Relaxed point defects in Hf3Si21N32 (P-6)

Each is one defect in a periodic cell, named by the atoms that it adds and removes. Nearby atoms may have rearranged, and its site needn't be the most stable one. Unless it was free, the lattice is the bulk crystal's, which may come from another functional.

N in place of one Si atom (Hf9N97Si62, charge -3), loosely relaxed in r2SCAN:
168
Lattice="0 0 -8.8307 7.6932 -13.325 0 -7.6932 -13.325 0" pbc="T T T"
N -0.404 -22.097 -8.799
Si -1.96 -21.442 -8.821
N 4.024 -15.772 -8.827
Si 5.325 -14.57 -8.827
N -5.335 -13.037 -8.824
Hf 0.487 -10.56 -8.827
Hf -1.712 -8.502 -8.802
N 0.908 -24.416 -7.361
N 1.267 -20.22 -7.361
Si -1.436 -18.745 -7.36
Si 1.622 -18.525 -7.361
N 0.026 -17.763 -7.36
N -2.699 -17.542 -7.361
Si -0.115 -16.014 -7.361
N 1.551 -15.495 -7.361
N -6.167 -15.23 -7.362
N 5.365 -13.621 -7.361
N -2.217 -13.35 -7.361
Si 2.708 -12.49 -7.36
Si -5.436 -12.1 -7.362
Si 5.596 -11.837 -7.361
N 1.234 -11.678 -7.36
Si -2.26 -11.611 -7.359
N 3.939 -11.279 -7.36
N -3.952 -11.109 -7.361
N -4.166 -9.79 -7.363
Si 3.469 -9.617 -7.359
N -3.091 -9.067 -7.354
N -0.004 -8.912 -7.358
N 4.847 -8.536 -7.359
N 1.809 -6.465 -7.36
Si -1.108 -5.487 -7.36
Si 1.83 -4.796 -7.36
N -2.69 -4.694 -7.361
N 0.163 -4.3 -7.361
Si -0.072 -2.604 -7.362
Si 0.307 -23.717 -5.857
N -0.402 -22.098 -5.921
Si -1.959 -21.443 -5.897
Si 1.054 -21.161 -5.868
N -1.62 -19.688 -5.89
N 2.522 -18.127 -5.886
N -5.089 -17.588 -5.887
Si 4.184 -17.503 -5.889
Si -3.478 -17.019 -5.886
N 4.025 -15.772 -5.893
N -0.884 -15.404 -5.887
N -3.678 -15.299 -5.889
Si 2.428 -15.102 -5.89
Si -5.346 -14.759 -5.894
Si 5.325 -14.57 -5.895
Si -2.265 -14.297 -5.88
N 2.758 -13.427 -5.887
N -5.334 -13.037 -5.9
N 6.342 -11.339 -5.882
N -1.608 -10.997 -5.868
Hf 0.489 -10.562 -5.891
N 2.552 -9.289 -5.881
Hf -1.712 -8.502 -5.918
Hf 1.162 -7.649 -5.888
N -0.981 -6.438 -5.89
N -0.884 -2.154 -5.892
N 1.958 -22.53 -5.627
Si 5.528 -11.871 -4.455
N -3.138 -8.495 -4.476
N 0.843 -24.531 -4.367
N 1.193 -20.173 -4.404
Si -1.424 -18.755 -4.415
Si 1.609 -18.5 -4.412
N 0.018 -17.743 -4.415
N -2.7 -17.56 -4.414
Si -0.117 -16.002 -4.414
N 1.553 -15.492 -4.417
N -6.167 -15.228 -4.423
N 5.352 -13.635 -4.425
N -2.257 -13.325 -4.415
Si 2.665 -12.49 -4.416
Si -5.409 -12.127 -4.405
N 1.187 -11.691 -4.402
Si -2.425 -11.562 -4.416
N 3.898 -11.286 -4.43
N -4.064 -11.067 -4.436
Si 3.474 -9.613 -4.411
Si -4.575 -9.386 -4.436
N -0.069 -8.884 -4.409
N 4.903 -8.579 -4.408
N 1.804 -6.471 -4.409
Si -1.111 -5.483 -4.418
Si 1.828 -4.802 -4.416
N -2.684 -4.68 -4.417
N 0.163 -4.3 -4.416
Si -0.073 -2.602 -4.42
Si 0.071 -23.948 -2.946
N 2.355 -22.323 -2.946
N -0.305 -22.205 -2.945
Si -1.891 -21.486 -2.944
Si 1.104 -21.174 -2.945
N -1.582 -19.721 -2.945
N 2.524 -18.116 -2.945
N -5.093 -17.586 -2.945
Si 4.188 -17.498 -2.945
Si -3.477 -17.026 -2.945
N 4.026 -15.769 -2.945
N -0.886 -15.391 -2.945
N -3.675 -15.311 -2.947
Si 2.428 -15.1 -2.945
Si -5.341 -14.78 -2.947
Si 5.323 -14.566 -2.946
Si -2.276 -14.286 -2.945
N 2.757 -13.426 -2.945
N -5.314 -13.069 -2.947
N 6.221 -11.386 -2.946
N -1.689 -10.941 -2.944
Hf 0.421 -10.575 -2.947
N 2.547 -9.288 -2.944
Hf -1.835 -8.459 -2.945
Hf 1.135 -7.655 -2.947
N -0.994 -6.44 -2.945
N -0.883 -2.147 -2.947
N 0.842 -24.531 -1.524
N 1.192 -20.172 -1.488
Si -1.424 -18.755 -1.475
Si 1.608 -18.499 -1.48
N 0.017 -17.743 -1.476
N -2.7 -17.56 -1.477
Si -0.117 -16.002 -1.476
N 1.553 -15.491 -1.474
N -6.167 -15.228 -1.471
N 5.351 -13.634 -1.468
N -2.258 -13.325 -1.475
Si 2.664 -12.489 -1.474
Si -5.41 -12.128 -1.488
N 1.187 -11.688 -1.487
Si -2.426 -11.562 -1.474
N 3.898 -11.285 -1.459
N -4.066 -11.067 -1.455
Si 3.474 -9.613 -1.477
Si -4.577 -9.386 -1.455
N -0.068 -8.884 -1.48
N 4.903 -8.577 -1.48
N 1.802 -6.471 -1.481
Si -1.111 -5.482 -1.472
Si 1.827 -4.802 -1.475
N -2.685 -4.68 -1.473
N 0.162 -4.3 -1.475
Si -0.073 -2.602 -1.474
Si 5.528 -11.871 -1.436
N -3.139 -8.496 -1.411
N 1.954 -22.53 -0.266
Si 0.307 -23.716 -0.035
Si 1.052 -21.16 -0.024
N -1.621 -19.687 0.001
N 2.522 -18.127 -0.005
N -5.089 -17.589 -0.004
Si 4.184 -17.502 -0.002
Si -3.478 -17.02 -0.005
N -0.885 -15.404 -0.004
N -3.679 -15.299 -0.004
Si 2.427 -15.101 -0.001
Si -5.346 -14.76 0
Si -2.265 -14.297 -0.011
N 2.758 -13.426 -0.003
N 6.341 -11.338 -0.009
N -1.61 -10.995 -0.021
N 2.552 -9.288 -0.007
Hf 1.161 -7.649 0.001
N -0.982 -6.439 -0.001
N -0.884 -2.153 -0.002

N in place of one Si atom (Hf9N97Si62, charge +2, atomic moments summing to 0.7 μB), loosely relaxed in r2SCAN:
168
Lattice="0 0 -8.8307 7.6932 -13.325 0 -7.6932 -13.325 0" pbc="T T T"
N -0.228 -22.206 -8.805
Si -1.846 -21.493 -8.824
N -1.576 -19.746 -8.82
N 2.523 -18.168 -8.785
Si 4.174 -17.528 -8.812
N 3.999 -15.805 -8.829
N -0.897 -15.411 -8.829
N -0.954 -6.418 -8.828
Si 1.186 -21.2 -8.701
N -5.159 -9.134 -8.711
N -4.178 -9.57 -7.796
N -4.072 -10.883 -7.534
N -3.198 -8.779 -7.471
N 0.846 -24.389 -7.365
Si -1.437 -18.768 -7.353
N -2.699 -17.561 -7.361
Si -0.134 -16.03 -7.358
N 1.537 -15.532 -7.359
N -6.173 -15.193 -7.377
N 5.291 -13.681 -7.37
N -2.275 -13.277 -7.371
Si 2.646 -12.537 -7.363
Si -5.48 -12.068 -7.409
Si 5.472 -11.955 -7.367
N 1.172 -11.682 -7.363
Si -2.32 -11.546 -7.381
N 3.876 -11.318 -7.363
Si 3.504 -9.636 -7.358
N -0.065 -8.873 -7.386
N 4.955 -8.635 -7.365
N 1.822 -6.448 -7.358
Si -1.101 -5.443 -7.355
Si 1.835 -4.748 -7.363
N 0.17 -4.281 -7.361
Si -0.076 -2.577 -7.372
N 1.267 -20.242 -7.267
Si 1.615 -18.512 -7.311
N 0.016 -17.785 -7.343
N -2.694 -4.712 -7.342
Si 0.04 -23.895 -5.896
N -0.344 -22.192 -5.872
Si -1.921 -21.474 -5.88
N -1.585 -19.734 -5.878
N -5.084 -17.569 -5.893
Si 4.168 -17.527 -5.866
Si -3.463 -17.002 -5.89
N 3.999 -15.803 -5.887
N -0.898 -15.392 -5.895
N -3.679 -15.274 -5.902
Si 2.398 -15.143 -5.887
Si -5.339 -14.733 -5.918
Si 5.289 -14.624 -5.897
Si -2.267 -14.276 -5.892
N 2.693 -13.45 -5.89
N -5.31 -12.97 -5.944
N 6.26 -11.458 -5.894
N -1.674 -10.912 -5.9
Hf 0.465 -10.583 -5.893
N 2.56 -9.286 -5.893
Hf -1.762 -8.462 -5.928
Hf 1.203 -7.611 -5.894
N -0.98 -6.448 -5.9
N -0.893 -2.143 -5.902
Si 1.024 -21.138 -5.782
N 2.511 -18.155 -5.84
N 2.246 -22.33 -5.708
N -6.172 -15.185 -4.45
N -0.108 -8.864 -4.465
N -3.082 -8.458 -4.472
N 0.896 -24.358 -4.438
Si -1.435 -18.762 -4.404
Si 1.592 -18.494 -4.364
N 0.001 -17.757 -4.407
N -2.704 -17.562 -4.418
Si -0.139 -16.012 -4.418
N 1.536 -15.528 -4.416
N 5.289 -13.681 -4.425
N -2.239 -13.304 -4.423
Si 2.641 -12.529 -4.419
Si -5.401 -12.085 -4.446
Si 5.469 -11.953 -4.426
N 1.173 -11.663 -4.419
Si -2.4 -11.565 -4.419
N 3.874 -11.312 -4.417
N -4.042 -11.036 -4.437
Si 3.488 -9.63 -4.415
Si -4.504 -9.38 -4.35
N 4.931 -8.621 -4.405
N 1.805 -6.451 -4.428
Si -1.108 -5.449 -4.423
Si 1.832 -4.752 -4.425
N -2.692 -4.706 -4.4
N 0.167 -4.283 -4.432
Si -0.075 -2.576 -4.435
N 1.163 -20.186 -4.325
N -5.089 -17.564 -2.953
N -3.679 -15.28 -2.954
Si -5.347 -14.752 -2.969
Si 5.293 -14.629 -2.955
Si -2.257 -14.289 -2.952
N 2.693 -13.452 -2.951
N -5.374 -13.016 -2.982
N 6.269 -11.459 -2.961
N -1.657 -10.919 -2.961
Hf 0.448 -10.579 -2.95
Hf -1.743 -8.383 -2.988
N -0.886 -2.145 -2.959
Si 0.063 -23.903 -2.947
N 2.38 -22.315 -2.867
N -0.298 -22.195 -2.924
Si -1.887 -21.483 -2.938
Si 1.096 -21.162 -2.87
N -1.59 -19.737 -2.933
N 2.514 -18.166 -2.898
Si 4.168 -17.53 -2.925
Si -3.463 -17.004 -2.947
N 3.999 -15.806 -2.943
N -0.896 -15.412 -2.942
Si 2.398 -15.144 -2.943
N 2.561 -9.28 -2.942
Hf 1.224 -7.6 -2.947
N -0.948 -6.417 -2.946
N 0.884 -24.401 -1.48
Si -1.436 -18.773 -1.461
N 0.023 -17.8 -1.457
N -2.699 -17.565 -1.473
Si -0.131 -16.041 -1.472
N 1.536 -15.534 -1.472
N -6.169 -15.198 -1.489
N 5.294 -13.684 -1.483
N -2.223 -13.315 -1.482
Si 2.647 -12.534 -1.481
Si -5.413 -12.109 -1.507
Si 5.477 -11.957 -1.487
N 1.177 -11.672 -1.493
Si -2.375 -11.58 -1.495
N 3.882 -11.318 -1.484
N -4.026 -11.083 -1.493
Si 3.51 -9.636 -1.477
Si -4.42 -9.425 -1.493
N -0.057 -8.844 -1.48
N 4.972 -8.645 -1.459
N -3.009 -8.516 -1.466
N 1.831 -6.445 -1.486
Si -1.103 -5.439 -1.473
N -2.69 -4.706 -1.457
Si 1.836 -4.744 -1.479
N 0.172 -4.279 -1.476
Si -0.073 -2.575 -1.485
N 1.289 -20.279 -1.361
Si 1.62 -18.542 -1.418
Hf -1.631 -8.414 -0.063
Si 0.054 -23.926 -0.016
N -5.085 -17.566 -0.004
Si -3.461 -17.003 -0.003
N -3.679 -15.277 -0.007
Si 2.397 -15.144 -0.002
Si -5.345 -14.75 -0.017
Si 5.291 -14.627 -0.01
Si -2.261 -14.286 -0.014
N 2.694 -13.451 -0.007
N -5.351 -13.002 -0.016
N 6.253 -11.451 -0.012
N -1.641 -10.918 -0.022
Hf 0.497 -10.591 -0.007
N 2.575 -9.298 -0.005
Hf 1.279 -7.605 -0.004
N -0.89 -2.145 -0.013

N in place of one Si atom (Hf9N97Si62, charge -2, atomic moments summing to 0.8 μB), loosely relaxed in r2SCAN:
168
Lattice="0 0 -8.8307 7.6932 -13.325 0 -7.6932 -13.325 0" pbc="T T T"
N -0.394 -22.105 -8.8
Si -1.948 -21.442 -8.822
N 4.023 -15.767 -8.827
Si 5.325 -14.57 -8.826
N -5.339 -13.041 -8.826
Hf -1.743 -8.487 -8.784
N 0.906 -24.418 -7.361
N 1.269 -20.221 -7.361
Si -1.432 -18.746 -7.361
Si 1.62 -18.525 -7.361
N 0.026 -17.761 -7.36
N -2.698 -17.545 -7.361
Si -0.115 -16.014 -7.36
N 1.55 -15.489 -7.361
N -6.163 -15.239 -7.361
N 5.355 -13.619 -7.361
N -2.216 -13.352 -7.36
Si 2.714 -12.488 -7.361
Si -5.447 -12.115 -7.361
Si 5.596 -11.84 -7.361
N 1.227 -11.667 -7.361
Si -2.263 -11.619 -7.361
N 3.937 -11.275 -7.36
N -3.96 -11.121 -7.361
N -4.178 -9.812 -7.361
Si 3.48 -9.612 -7.36
N -3.124 -9.054 -7.36
N -0.008 -8.91 -7.36
N 4.854 -8.535 -7.361
N 1.789 -6.47 -7.36
Si -1.118 -5.484 -7.361
Si 1.822 -4.786 -7.36
N -2.697 -4.696 -7.361
N 0.159 -4.302 -7.36
Si -0.074 -2.601 -7.361
Si 0.298 -23.725 -5.858
N -0.393 -22.106 -5.923
Si -1.948 -21.442 -5.899
Si 1.06 -21.16 -5.87
N -1.618 -19.689 -5.891
N 2.519 -18.126 -5.885
N -5.086 -17.604 -5.887
Si 4.177 -17.497 -5.889
Si -3.473 -17.023 -5.885
N 4.023 -15.767 -5.893
N -0.884 -15.403 -5.887
N -3.681 -15.303 -5.888
Si 2.424 -15.102 -5.89
Si -5.347 -14.764 -5.891
Si 5.325 -14.57 -5.896
Si -2.266 -14.303 -5.88
N 2.742 -13.42 -5.887
N -5.339 -13.041 -5.896
N 6.343 -11.342 -5.883
N -1.616 -10.988 -5.871
Hf 0.486 -10.577 -5.89
N 2.557 -9.284 -5.881
Hf -1.743 -8.487 -5.937
Hf 1.178 -7.639 -5.889
N -0.981 -6.438 -5.887
N -0.885 -2.153 -5.89
N 1.982 -22.522 -5.64
Si 5.531 -11.875 -4.456
N -3.116 -8.501 -4.466
N 0.844 -24.525 -4.37
N 1.195 -20.176 -4.404
Si -1.42 -18.758 -4.415
Si 1.606 -18.501 -4.412
N 0.017 -17.741 -4.414
N -2.699 -17.563 -4.413
Si -0.117 -16.002 -4.414
N 1.552 -15.487 -4.417
N -6.164 -15.239 -4.421
N 5.342 -13.634 -4.424
N -2.255 -13.327 -4.416
Si 2.673 -12.487 -4.415
Si -5.413 -12.129 -4.404
N 1.189 -11.669 -4.4
Si -2.427 -11.57 -4.416
N 3.9 -11.282 -4.43
N -4.063 -11.069 -4.439
Si 3.488 -9.608 -4.411
Si -4.572 -9.391 -4.437
N -0.061 -8.884 -4.425
N 4.912 -8.576 -4.409
N 1.79 -6.477 -4.409
Si -1.117 -5.475 -4.419
Si 1.823 -4.792 -4.415
N -2.69 -4.681 -4.418
N 0.161 -4.301 -4.414
Si -0.075 -2.599 -4.418
Si 0.071 -23.949 -2.946
N 2.373 -22.316 -2.945
N -0.296 -22.208 -2.945
Si -1.879 -21.486 -2.945
Si 1.11 -21.172 -2.945
N -1.579 -19.723 -2.945
N 2.522 -18.116 -2.945
N -5.089 -17.6 -2.945
Si 4.181 -17.493 -2.945
Si -3.471 -17.028 -2.945
N 4.024 -15.764 -2.945
N -0.886 -15.389 -2.945
N -3.678 -15.313 -2.946
Si 2.425 -15.101 -2.945
Si -5.342 -14.781 -2.946
Si 5.323 -14.566 -2.945
Si -2.276 -14.292 -2.945
N 2.742 -13.419 -2.945
N -5.317 -13.069 -2.945
N 6.223 -11.392 -2.945
N -1.69 -10.937 -2.945
Hf 0.412 -10.576 -2.946
N 2.553 -9.281 -2.945
Hf -1.838 -8.438 -2.945
Hf 1.154 -7.653 -2.946
N -0.995 -6.439 -2.945
N -0.884 -2.146 -2.945
N 0.844 -24.526 -1.522
N 1.195 -20.176 -1.487
Si -1.42 -18.757 -1.475
Si 1.606 -18.501 -1.479
N 0.018 -17.741 -1.476
N -2.699 -17.563 -1.477
Si -0.117 -16.002 -1.476
N 1.552 -15.487 -1.474
N -6.164 -15.239 -1.47
N 5.342 -13.634 -1.467
N -2.255 -13.328 -1.475
Si 2.674 -12.487 -1.475
Si -5.413 -12.13 -1.487
N 1.19 -11.669 -1.491
Si -2.427 -11.57 -1.475
N 3.9 -11.282 -1.461
N -4.063 -11.069 -1.452
Si 3.488 -9.608 -1.479
Si -4.573 -9.391 -1.453
N -0.06 -8.884 -1.465
N 4.912 -8.576 -1.481
N 1.789 -6.477 -1.481
Si -1.118 -5.475 -1.471
Si 1.823 -4.792 -1.474
N -2.69 -4.681 -1.473
N 0.16 -4.302 -1.476
Si -0.075 -2.599 -1.473
Si 5.531 -11.875 -1.435
N -3.117 -8.502 -1.423
N 1.98 -22.523 -0.251
Si 0.299 -23.724 -0.033
Si 1.059 -21.159 -0.021
N -1.619 -19.689 0
N 2.52 -18.126 -0.005
N -5.086 -17.604 -0.003
Si 4.177 -17.497 -0.002
Si -3.473 -17.023 -0.005
N -0.884 -15.403 -0.004
N -3.681 -15.303 -0.004
Si 2.424 -15.102 -0.001
Si -5.346 -14.764 0
Si -2.266 -14.303 -0.01
N 2.742 -13.419 -0.004
N 6.343 -11.342 -0.008
N -1.616 -10.988 -0.02
Hf 0.486 -10.577 0
N 2.557 -9.284 -0.009
Hf 1.177 -7.639 -0.001
N -0.981 -6.438 -0.003
N -0.885 -2.153 -0.001

Hf in place of one N atom (Hf10N95Si63, charge +1), loosely relaxed in r2SCAN:
168
Lattice="0 0 -8.8307 7.6932 -13.325 0 -7.6932 -13.325 0" pbc="T T T"
N 2.498 -18.151 -8.823
N -5.085 -17.577 -8.829
N -3.707 -15.276 -8.824
N 2.641 -13.447 -8.796
N -1.647 -10.92 -8.829
N 2.604 -9.298 -8.827
Hf -1.705 -8.408 -8.828
Hf 1.26 -7.625 -8.829
N -0.884 -2.153 -8.828
N 0.885 -24.385 -7.359
N 1.2 -20.247 -7.359
Si -1.498 -18.833 -7.359
Si 1.601 -18.563 -7.359
N -0.025 -17.902 -7.359
N -2.685 -17.541 -7.358
Si -0.236 -16.219 -7.359
N -6.181 -15.203 -7.359
Hf 0.828 -14.101 -7.359
N 5.259 -13.692 -7.359
N -2.221 -13.291 -7.359
Si 2.783 -12.433 -7.359
Si -5.405 -12.085 -7.359
Si 5.543 -11.966 -7.359
N 1.216 -11.704 -7.359
Si -2.411 -11.524 -7.359
N 3.975 -11.26 -7.359
N -4.055 -11.027 -7.359
Si 3.529 -9.592 -7.359
Si -4.477 -9.346 -7.358
N 0.007 -8.885 -7.358
N 4.966 -8.61 -7.359
N -3.012 -8.499 -7.359
N 1.845 -6.457 -7.358
Si -1.082 -5.467 -7.359
Si 1.839 -4.765 -7.358
N -2.688 -4.742 -7.359
N 0.176 -4.289 -7.358
Si -0.068 -2.592 -7.359
Si 0.08 -23.913 -5.881
N 2.386 -22.271 -5.883
N -0.306 -22.207 -5.884
Si -1.886 -21.498 -5.876
Si 1.079 -21.166 -5.881
N -1.635 -19.751 -5.872
N 2.498 -18.151 -5.894
N -5.085 -17.577 -5.888
Si 4.182 -17.565 -5.886
Si -3.478 -16.995 -5.884
N 4.02 -15.838 -5.871
N -0.932 -15.351 -5.872
N -3.707 -15.276 -5.895
Si 2.394 -15.25 -5.855
Si -5.371 -14.737 -5.887
Si 5.299 -14.648 -5.884
Si -2.322 -14.255 -5.866
N 2.641 -13.447 -5.922
N -5.364 -13.009 -5.886
N 6.296 -11.491 -5.878
N -1.648 -10.92 -5.888
Hf 0.455 -10.575 -5.886
N 2.604 -9.298 -5.89
Hf -1.705 -8.408 -5.89
Hf 1.261 -7.625 -5.888
N -0.92 -6.425 -5.886
N -0.884 -2.153 -5.889
N 0.886 -24.385 -4.409
N 1.167 -20.207 -4.419
Si -1.451 -18.763 -4.414
Si 1.581 -18.51 -4.414
N -0.007 -17.754 -4.426
N -2.702 -17.544 -4.418
Si -0.135 -16 -4.403
N 1.545 -15.539 -4.357
N -6.176 -15.205 -4.414
N 5.276 -13.702 -4.42
N -2.273 -13.279 -4.41
Si 2.632 -12.523 -4.415
Si -5.402 -12.083 -4.412
Si 5.486 -11.973 -4.414
N 1.166 -11.689 -4.416
Si -2.413 -11.526 -4.412
N 3.89 -11.335 -4.427
N -4.056 -11.02 -4.414
Si 3.513 -9.648 -4.415
Si -4.474 -9.342 -4.411
N 0.011 -8.889 -4.422
N 4.956 -8.648 -4.411
N -3.006 -8.498 -4.415
N 1.842 -6.458 -4.413
Si -1.085 -5.465 -4.412
Si 1.84 -4.765 -4.413
N -2.691 -4.741 -4.413
N 0.175 -4.286 -4.415
Si -0.069 -2.588 -4.413
Si 0.066 -23.913 -2.943
N 2.387 -22.251 -2.943
N -0.306 -22.2 -2.944
Si -1.888 -21.49 -2.943
Si 1.074 -21.149 -2.943
N -1.608 -19.731 -2.943
N 2.504 -18.173 -2.943
N -5.083 -17.571 -2.943
Si 4.169 -17.555 -2.943
Si -3.47 -16.991 -2.943
N 4.006 -15.824 -2.943
N -0.905 -15.378 -2.943
N -3.687 -15.273 -2.944
Si 2.418 -15.137 -2.944
Si -5.354 -14.739 -2.943
Si 5.292 -14.644 -2.943
Si -2.282 -14.26 -2.943
N 2.716 -13.447 -2.944
N -5.363 -13.011 -2.943
N 6.269 -11.477 -2.943
N -1.656 -10.912 -2.943
Hf 0.45 -10.588 -2.943
N 2.6 -9.309 -2.943
Hf -1.701 -8.414 -2.944
Hf 1.265 -7.635 -2.944
N -0.918 -6.429 -2.943
N -0.89 -2.154 -2.943
N 0.886 -24.385 -1.477
N 1.167 -20.207 -1.467
Si -1.451 -18.763 -1.472
Si 1.581 -18.51 -1.473
N -0.008 -17.754 -1.461
N -2.702 -17.544 -1.469
Si -0.135 -15.999 -1.484
N 1.545 -15.539 -1.53
N -6.176 -15.205 -1.473
N 5.276 -13.702 -1.466
N -2.273 -13.279 -1.477
Si 2.632 -12.523 -1.472
Si -5.402 -12.083 -1.474
Si 5.486 -11.973 -1.473
N 1.166 -11.689 -1.47
Si -2.413 -11.526 -1.474
N 3.89 -11.335 -1.459
N -4.056 -11.02 -1.472
Si 3.513 -9.648 -1.472
Si -4.474 -9.342 -1.475
N 0.011 -8.89 -1.465
N 4.957 -8.649 -1.475
N -3.006 -8.498 -1.472
N 1.842 -6.458 -1.474
Si -1.085 -5.465 -1.475
Si 1.84 -4.765 -1.473
N -2.691 -4.741 -1.473
N 0.175 -4.287 -1.471
Si -0.069 -2.589 -1.473
Si 0.08 -23.913 -0.005
N 2.386 -22.271 -0.004
N -0.306 -22.207 -0.004
Si -1.886 -21.498 -0.011
Si 1.079 -21.166 -0.005
N -1.635 -19.751 -0.014
Si 4.182 -17.565 0
Si -3.478 -16.995 -0.002
N 4.02 -15.838 -0.015
N -0.932 -15.351 -0.015
Si 2.393 -15.249 -0.032
Si -5.37 -14.737 0
Si 5.299 -14.649 -0.002
Si -2.322 -14.255 -0.021
N -5.364 -13.009 0
N 6.296 -11.491 -0.009
Hf 0.456 -10.574 -0.001
N -0.92 -6.425 -0.001

Hf in place of one N atom (Hf10N95Si63, charge +3), loosely relaxed in r2SCAN:
168
Lattice="0 0 -8.8307 7.6932 -13.325 0 -7.6932 -13.325 0" pbc="T T T"
Si 0.048 -23.959 -8.823
N 2.358 -22.266 -8.824
N -0.306 -22.237 -8.823
Si -1.857 -21.588 -8.82
Si 1.064 -21.16 -8.823
N -1.712 -19.768 -8.818
N 2.49 -18.188 -8.823
N -5.024 -17.668 -8.809
Si 4.15 -17.552 -8.821
Si -3.426 -16.9 -8.816
N 3.981 -15.828 -8.822
N -0.959 -15.427 -8.824
N -3.71 -15.239 -8.823
Si 2.389 -15.149 -8.822
Si -5.399 -14.719 -8.822
Si 5.278 -14.65 -8.821
Si -2.281 -14.23 -8.825
N 2.683 -13.459 -8.822
N -5.414 -13.009 -8.825
N 6.223 -11.453 -8.823
N -1.701 -10.89 -8.827
N 2.51 -9.248 -8.814
N -0.946 -6.469 -8.81
Hf 3.647 -6.342 -8.797
N -0.911 -2.202 -8.821
N 1.095 -20.209 -7.358
Si 1.581 -18.524 -7.351
N -0.014 -17.759 -7.358
N -2.79 -17.686 -7.373
Si -0.149 -16 -7.351
N 1.518 -15.531 -7.354
N -6.175 -15.264 -7.36
N 5.283 -13.703 -7.353
N -2.26 -13.281 -7.351
Si 2.627 -12.535 -7.353
N 1.181 -11.646 -7.359
N 3.863 -11.316 -7.36
Si 3.426 -9.658 -7.351
N 4.843 -8.536 -7.383
N 2.127 -6.475 -7.375
N 0.163 -4.339 -7.355
N 0.844 -24.406 -7.344
Si -1.397 -18.782 -7.319
Si -5.44 -12.098 -7.342
Si 5.454 -11.972 -7.35
Si -2.443 -11.526 -7.347
N -4.094 -11.038 -7.349
Si -4.523 -9.364 -7.347
N -3.039 -8.545 -7.34
Si -1.137 -5.493 -7.34
Si 1.81 -4.759 -7.279
N -2.711 -4.74 -7.349
Si -0.093 -2.617 -7.349
Si 0.022 -23.928 -5.877
N 2.331 -22.263 -5.887
N -0.37 -22.211 -5.895
Si -1.936 -21.482 -5.867
Si 1.02 -21.161 -5.883
N -1.625 -19.738 -5.872
N 2.488 -18.19 -5.879
Si 4.151 -17.557 -5.872
N -5.111 -17.547 -5.85
Si -3.49 -17.007 -5.857
N 3.981 -15.831 -5.88
N -0.932 -15.414 -5.885
N -3.691 -15.294 -5.896
Si 2.386 -15.151 -5.88
Si -5.371 -14.76 -5.878
Si 5.276 -14.648 -5.879
Si -2.287 -14.262 -5.882
N 2.685 -13.461 -5.885
N -5.396 -13.034 -5.879
N 6.219 -11.465 -5.877
N -1.669 -10.888 -5.891
Hf 0.465 -10.608 -5.85
N 2.541 -9.303 -5.878
Hf -1.752 -8.444 -5.854
N -0.917 -6.452 -5.885
N -0.908 -2.181 -5.884
Hf 1.238 -7.609 -5.842
N 0.009 -8.864 -4.492
N 0.84 -24.399 -4.407
N 1.111 -20.22 -4.411
Si -1.447 -18.769 -4.403
Si 1.57 -18.531 -4.408
N -0.018 -17.769 -4.407
N -2.724 -17.578 -4.401
Si -0.156 -16.017 -4.408
N 1.515 -15.532 -4.409
N -6.185 -15.227 -4.404
N 5.282 -13.707 -4.405
N -2.276 -13.288 -4.413
Si 2.613 -12.548 -4.408
Si -5.439 -12.098 -4.408
Si 5.444 -11.973 -4.406
N 1.132 -11.709 -4.4
Si -2.442 -11.527 -4.419
N 3.846 -11.332 -4.405
N -4.094 -11.023 -4.415
Si 3.46 -9.655 -4.402
Si -4.527 -9.343 -4.415
N 4.89 -8.618 -4.405
N -3.055 -8.486 -4.415
N 1.819 -6.426 -4.38
Si -1.103 -5.477 -4.404
N -2.704 -4.75 -4.406
Si 1.805 -4.748 -4.393
N 0.147 -4.292 -4.402
Si -0.094 -2.592 -4.405
Si 0.021 -23.927 -2.938
N 2.321 -22.269 -2.946
N -0.372 -22.21 -2.921
Si -1.939 -21.482 -2.942
Si 1.016 -21.16 -2.94
N -1.626 -19.738 -2.934
N 2.489 -18.19 -2.936
Si 4.152 -17.56 -2.939
N -5.108 -17.548 -2.937
Si -3.487 -17.005 -2.943
N 3.981 -15.834 -2.934
N -0.932 -15.412 -2.932
N -3.69 -15.292 -2.92
Si 2.386 -15.155 -2.938
Si -5.37 -14.757 -2.933
Si 5.275 -14.649 -2.932
Si -2.287 -14.259 -2.94
N 2.69 -13.466 -2.936
N -5.391 -13.03 -2.934
N 6.216 -11.462 -2.932
N -1.684 -10.894 -2.949
Hf 0.428 -10.555 -2.936
N 2.542 -9.298 -2.93
Hf -1.704 -8.451 -2.947
Hf 1.201 -7.636 -2.89
N -0.916 -6.447 -2.924
N -0.908 -2.183 -2.925
N 0.847 -24.401 -1.471
N 1.099 -20.212 -1.46
Si -1.4 -18.781 -1.487
Si 1.581 -18.526 -1.465
N -0.014 -17.761 -1.457
Si -0.149 -16.001 -1.466
N 1.518 -15.53 -1.462
N -6.175 -15.265 -1.452
N 5.279 -13.702 -1.459
N -2.266 -13.279 -1.469
Si 2.617 -12.548 -1.466
Si -5.435 -12.091 -1.473
Si 5.446 -11.971 -1.462
N 1.14 -11.702 -1.489
Si -2.445 -11.526 -1.481
N 3.847 -11.321 -1.452
N -4.092 -11.021 -1.473
Si 3.427 -9.657 -1.455
Si -4.535 -9.348 -1.482
N -3.082 -8.467 -1.521
Si -1.136 -5.493 -1.462
Si 1.819 -4.756 -1.507
N -2.709 -4.741 -1.46
Si -0.092 -2.619 -1.461
N -2.787 -17.679 -1.428
N -0.058 -8.908 -1.434
N 4.846 -8.544 -1.425
N 2.148 -6.48 -1.403
N 0.168 -4.344 -1.448
Hf 0.423 -10.639 -0.024
Hf -1.826 -8.499 -0.04
Hf 0.989 -7.64 -0.004
